Relaxed crystal structures

YFe10Si2 (Immm), relaxed in r2SCAN:
{"group": "Immm", "cell": {"a": 4.776, "b": 8.366, "c": 8.423}, "sites": [["Y", "2a", 0, 0, 0], ["Fe", "4g", 0, 0.3557, 0], ["Fe", "4h", 0, 0.2843, 0.5], ["Fe", "4i", 0, 0, 0.3594], ["Fe", "8k", 0.25, 0.25, 0.25], ["Si", "4j", 0.5, 0, 0.2335]]}

YFe10Si2 (C2/m), relaxed in r2SCAN:
{"group": "C2/m", "cell": {"a": 9.687, "b": 8.359, "c": 4.765, "beta": 119.5}, "sites": [["Y", "2a", 0, 0, 0], ["Si", "4f", 0.25, 0.25, 0.5], ["Fe", "4e", 0.25, 0.25, 0], ["Fe", "4i", 0.3597, 0, 0.3583], ["Fe", "4g", 0, 0.3602, 0], ["Fe", "4i", 0.7747, 0, 0.2749], ["Fe", "4h", 0, 0.2254, 0.5]]}
